Relaxed structures: Fd-3m C(111) on Pnma SrZnO2(001)

7 cells of C(111) on 2 of SrZnO2(001), with [12-3] along [010]; the film is strained by +0.4% and +0.1% in the plane and +0.1% along its normal. The learned potential PET-MAD placed the film on the substrate, for up to three pairs of terminations. DFT then relaxed up to 6 Å on each side of the interface, with the rest of the substrate held and the rest of the film rigid, and the same atoms of each slab alone.

The interface (C98H7O32Sr16Zn16), relaxed in r2SCAN+rVV10:
169
Lattice="-6.6658 0 0 -3.3329 -5.7911 0 0 0 50.4" pbc="T T F"
O -4.166 -1.383 6.793
O -0.833 -1.383 6.793
Zn -5.832 -1.854 7.492
Zn -2.499 -1.854 7.492
Sr -7.499 -4.907 7.746
Sr -4.166 -4.907 7.746
O -5.834 -3.349 8.792
O -2.501 -3.349 8.792
O -5.834 -0.368 9.116
O -2.501 -0.368 9.116
Sr -7.499 -1.889 10.231
Sr -4.166 -1.889 10.231
Zn -9.165 -4.686 10.354
Zn -5.832 -4.686 10.354
O -7.498 -4.298 11.33
O -4.165 -4.298 11.33
O -5.833 -1.505 12.217
O -2.5 -1.505 12.217
Sr -5.833 -4.008 13.249
Sr -2.5 -4.008 13.249
Zn -4.166 -1.185 13.235
Zn -0.833 -1.185 13.235
O -7.499 -5.501 14.504
O -4.166 -5.501 14.504
O -7.499 -2.606 14.677
O -4.166 -2.606 14.677
Zn -7.499 -4.08 15.946
Zn -4.166 -4.08 15.946
Sr -5.833 -1.112 15.932
Sr -2.5 -1.112 15.932
O -9.165 -4.4 16.963
O -5.833 -4.4 16.963
O -4.166 -1.391 17.877
O -0.833 -1.391 17.877
Sr -7.499 -4.679 18.908
Sr -4.166 -4.679 18.908
Zn -5.833 -1.711 18.894
Zn -2.5 -1.711 18.894
O -5.833 -3.185 20.163
O -2.5 -3.185 20.163
O -5.833 -0.29 20.336
O -2.5 -0.29 20.336
Zn -9.165 -4.606 21.605
Zn -5.833 -4.606 21.605
Sr -7.499 -1.783 21.591
Sr -4.166 -1.783 21.591
O -7.499 -4.286 22.622
O -4.166 -4.286 22.622
O -5.844 -1.491 23.495
O -2.485 -1.489 23.571
Zn -4.199 -1.064 24.455
Zn -0.791 -1.019 24.502
Sr -5.844 -3.898 24.597
Sr -2.494 -3.874 24.609
O -7.507 -5.397 25.645
O -4.174 -5.343 25.808
O -7.433 -2.471 25.978
O -4.221 -2.477 26.096
Sr -2.474 -0.964 26.976
Sr -5.764 -0.645 27.142
Zn -4.412 -3.599 27.622
Zn -7.39 -3.341 27.658
O -2.552 -4.172 28.23
O -6.772 -5.093 28.271
C -2.488 -4.201 29.644
C -4.85 -3.398 29.62
C -7.234 -2.57 29.592
C -6.747 -5.043 29.653
C -1.034 -0.068 29.744
C -2.945 -1.728 29.78
C -5.318 -0.899 29.81
C -6.748 -1.174 29.995
C -6.267 -3.641 30.139
C -4.372 -2 30.06
C -2.45 -0.363 30.135
C -8.183 -5.311 30.171
C -3.903 -4.488 30.17
C -1.99 -2.817 30.151
C -8.166 -5.282 31.728
C -3.887 -4.458 31.723
C -6.265 -3.642 31.698
C -1.975 -2.812 31.722
C -4.36 -1.985 31.746
C -2.456 -0.329 31.737
C -6.731 -1.147 31.751
C -9.595 -5.559 32.227
C -5.31 -4.738 32.231
C -7.69 -3.908 32.231
C -3.404 -3.085 32.23
C -5.787 -2.263 32.213
C -1.5 -1.426 32.221
C -3.885 -0.608 32.226
C -9.594 -5.562 33.775
C -5.309 -4.735 33.775
C -7.69 -3.908 33.775
C -3.405 -3.081 33.775
C -5.785 -2.253 33.775
C -1.5 -1.426 33.775
C -3.881 -0.599 33.775
C -6.738 -5.011 34.289
C -2.452 -4.184 34.289
C -4.833 -3.356 34.289
C -7.214 -2.529 34.289
C -2.929 -1.702 34.289
C -5.309 -0.875 34.289
C -1.024 -0.047 34.289
C -6.738 -5.011 35.832
C -2.452 -4.184 35.832
C -4.833 -3.356 35.832
C -7.214 -2.529 35.832
C -2.929 -1.702 35.832
C -5.309 -0.875 35.832
C -1.024 -0.047 35.832
C -8.166 -5.287 36.347
C -3.881 -4.46 36.347
C -6.261 -3.632 36.347
C -1.976 -2.805 36.347
C -4.357 -1.978 36.347
C -6.738 -1.15 36.347
C -2.452 -0.323 36.347
C -8.166 -5.287 37.889
C -3.881 -4.46 37.889
C -6.261 -3.632 37.889
C -1.976 -2.805 37.889
C -4.357 -1.978 37.889
C -6.738 -1.15 37.889
C -2.452 -0.323 37.889
C -9.594 -5.562 38.404
C -5.309 -4.735 38.404
C -7.69 -3.908 38.404
C -3.405 -3.081 38.404
C -5.785 -2.253 38.404
C -1.5 -1.426 38.404
C -3.881 -0.599 38.404
C -9.595 -5.562 39.94
C -5.31 -4.735 39.94
C -7.691 -3.908 39.94
C -3.405 -3.08 39.94
C -5.786 -2.253 39.94
C -1.501 -1.426 39.94
C -3.882 -0.598 39.94
C -6.739 -5.011 40.453
C -2.454 -4.183 40.453
C -4.834 -3.356 40.453
C -7.215 -2.529 40.453
C -2.93 -1.701 40.453
C -5.311 -0.874 40.453
C -1.025 -0.047 40.453
C -6.739 -5.01 41.994
C -2.454 -4.183 41.994
C -4.835 -3.356 41.994
C -7.215 -2.529 41.994
C -2.93 -1.701 41.994
C -5.311 -0.874 41.994
C -1.026 -0.047 41.994
C -8.168 -5.287 42.478
C -3.883 -4.459 42.478
C -6.264 -3.632 42.478
C -1.978 -2.805 42.478
C -4.359 -1.977 42.478
C -6.74 -1.15 42.478
C -2.454 -0.323 42.478
H -8.168 -5.287 43.578
H -3.883 -4.459 43.578
H -6.263 -3.632 43.578
H -1.978 -2.805 43.578
H -4.359 -1.977 43.578
H -6.74 -1.15 43.578
H -2.454 -0.323 43.578

The strained slab of Fd-3m C(111) alone (C98H7), relaxed in r2SCAN+rVV10:
105
Lattice="-6.6658 0 0 -3.3329 -5.7911 0 0 0 28" pbc="T T F"
C -6.746 -5.013 7.18
C -2.461 -4.187 7.179
C -4.841 -3.359 7.18
C -7.222 -2.531 7.179
C -2.936 -1.706 7.18
C -5.318 -0.878 7.179
C -1.035 -0.05 7.179
C -8.175 -5.291 7.446
C -3.889 -4.463 7.447
C -6.271 -3.635 7.447
C -1.984 -2.809 7.447
C -4.365 -1.98 7.447
C -6.747 -1.152 7.447
C -2.463 -0.327 7.447
C -8.177 -5.291 9.133
C -3.89 -4.464 9.132
C -6.271 -3.637 9.133
C -1.987 -2.811 9.133
C -4.368 -1.982 9.133
C -6.749 -1.155 9.133
C -2.463 -0.328 9.134
C -9.605 -5.568 9.616
C -5.319 -4.74 9.615
C -7.699 -3.913 9.616
C -3.416 -3.085 9.616
C -5.796 -2.258 9.616
C -1.511 -1.432 9.616
C -3.892 -0.603 9.615
C -9.605 -5.568 11.172
C -5.32 -4.741 11.172
C -7.7 -3.914 11.172
C -3.415 -3.086 11.172
C -5.796 -2.259 11.172
C -1.511 -1.432 11.172
C -3.891 -0.605 11.172
C -6.748 -5.017 11.686
C -2.463 -4.189 11.686
C -4.844 -3.362 11.686
C -7.224 -2.535 11.686
C -2.939 -1.708 11.686
C -5.32 -0.88 11.686
C -1.034 -0.053 11.686
C -6.748 -5.017 13.229
C -2.463 -4.189 13.229
C -4.844 -3.362 13.229
C -7.224 -2.535 13.229
C -2.939 -1.708 13.229
C -5.32 -0.88 13.229
C -1.034 -0.053 13.229
C -8.177 -5.293 13.743
C -3.891 -4.465 13.743
C -6.272 -3.638 13.743
C -1.987 -2.811 13.743
C -4.367 -1.983 13.743
C -6.748 -1.156 13.743
C -2.463 -0.329 13.743
C -8.177 -5.293 15.286
C -3.891 -4.465 15.286
C -6.272 -3.638 15.286
C -1.987 -2.811 15.286
C -4.367 -1.983 15.286
C -6.748 -1.156 15.286
C -2.463 -0.329 15.286
C -9.605 -5.568 15.801
C -5.32 -4.741 15.801
C -7.7 -3.914 15.801
C -3.415 -3.086 15.801
C -5.796 -2.259 15.801
C -1.511 -1.432 15.801
C -3.891 -0.605 15.801
C -9.606 -5.568 17.337
C -5.321 -4.741 17.337
C -7.701 -3.913 17.337
C -3.416 -3.086 17.337
C -5.797 -2.259 17.337
C -1.511 -1.431 17.337
C -3.892 -0.604 17.337
C -6.749 -5.016 17.85
C -2.464 -4.189 17.85
C -4.845 -3.362 17.85
C -7.226 -2.534 17.85
C -2.94 -1.707 17.85
C -5.321 -0.88 17.85
C -1.036 -0.052 17.85
C -6.75 -5.016 19.391
C -2.465 -4.189 19.391
C -4.845 -3.362 19.391
C -7.226 -2.534 19.391
C -2.941 -1.707 19.391
C -5.321 -0.88 19.391
C -1.036 -0.052 19.391
C -8.179 -5.292 19.875
C -3.893 -4.465 19.875
C -6.274 -3.638 19.875
C -1.989 -2.81 19.875
C -4.37 -1.983 19.875
C -6.75 -1.156 19.875
C -2.465 -0.329 19.875
H -8.178 -5.292 20.975
H -3.893 -4.465 20.975
H -6.274 -3.638 20.975
H -1.989 -2.811 20.975
H -4.369 -1.983 20.975
H -6.75 -1.156 20.975
H -2.465 -0.329 20.975
